Relaxed crystal structures

HfTaP (Pnma), relaxed in r2SCAN:
{"group": "Pnma", "cell": {"a": 6.858, "b": 3.512, "c": 8.275}, "sites": [["Hf", "4c", 0.0297, 0.25, 0.1674], ["Ta", "4c", 0.1423, 0.25, 0.5598], ["P", "4c", 0.2655, 0.25, 0.8545]]}

TaV4P5 (P-6m2), relaxed in r2SCAN:
{"group": "P-6m2", "cell": {"a": 3.192, "c": 15.675}, "sites": [["Ta", "1a", 0, 0, 0], ["V", "2g", 0, 0, 0.2069], ["V", "2g", 0, 0, 0.4024], ["P", "2h", "1/3", "2/3", 0.1098], ["P", "2i", "2/3", "1/3", 0.3051], ["P", "1d", "1/3", "2/3", 0.5]]}

Ti4TaP5 (P-6m2), relaxed in r2SCAN:
{"group": "P-6m2", "cell": {"a": 3.464, "c": 14.958}, "sites": [["Ta", "1a", 0, 0, 0], ["Ti", "2g", 0, 0, 0.2125], ["Ti", "2h", "1/3", "2/3", 0.3952], ["P", "2h", "1/3", "2/3", 0.1046], ["P", "2i", "2/3", "1/3", 0.3034], ["P", "1b", 0, 0, 0.5]]}

TaV3P4 (P-3m1), relaxed in r2SCAN:
{"group": "P-3m1", "cell": {"a": 3.203, "c": 12.557}, "sites": [["Ta", "1a", 0, 0, 0], ["V", "2c", 0, 0, 0.2571], ["V", "1b", 0, 0, 0.5], ["P", "2d", "1/3", "2/3", 0.1365], ["P", "2d", "2/3", "1/3", 0.3786]]}

Ti4TaP5 (R-3m), relaxed in r2SCAN:
{"group": "R-3m", "cell": {"a": 3.463, "c": 45.333}, "sites": [["Ta", "3a", 0, 0, 0], ["Ti", "6c", 0, 0, 0.0684], ["Ti", "6c", 0, 0, 0.1361], ["P", "6c", 0, 0, 0.3679], ["P", "6c", 0, 0, 0.2318], ["P", "3b", 0, 0, 0.5]]}

Ti3TaP4 (P3m1), relaxed in r2SCAN:
{"group": "P3m1", "cell": {"a": 3.519, "c": 11.638}, "sites": [["P", "1a", 0, 0, 0], ["Ta", "1c", "2/3", "1/3", 0.1195], ["P", "1b", "1/3", "2/3", 0.257], ["Ti", "1c", "2/3", "1/3", 0.3915], ["P", "1a", 0, 0, 0.5061], ["Ti", "1b", "1/3", "2/3", 0.6218], ["P", "1c", "2/3", "1/3", 0.7544], ["Ti", "1b", "1/3", "2/3", 0.89]]}

Ti3TaP4 (R3m), relaxed in r2SCAN:
{"group": "R3m", "cell": {"a": 3.436, "c": 36.7}, "sites": [["Ta", "3a", 0, 0, 0], ["Ti", "3a", 0, 0, 0.0869], ["Ti", "3a", 0, 0, 0.8289], ["Ti", "3a", 0, 0, 0.9135], ["P", "3a", 0, 0, 0.7095], ["P", "3a", 0, 0, 0.4578], ["P", "3a", 0, 0, 0.2055], ["P", "3a", 0, 0, 0.6233]]}

HfTi4P5 (R-3m), relaxed in r2SCAN:
{"group": "R-3m", "cell": {"a": 3.54, "c": 44.233}, "sites": [["Hf", "3a", 0, 0, 0], ["Ti", "6c", 0, 0, 0.2666], ["Ti", "6c", 0, 0, 0.1972], ["P", "6c", 0, 0, 0.3689], ["P", "6c", 0, 0, 0.1012], ["P", "3b", 0, 0, 0.5]]}
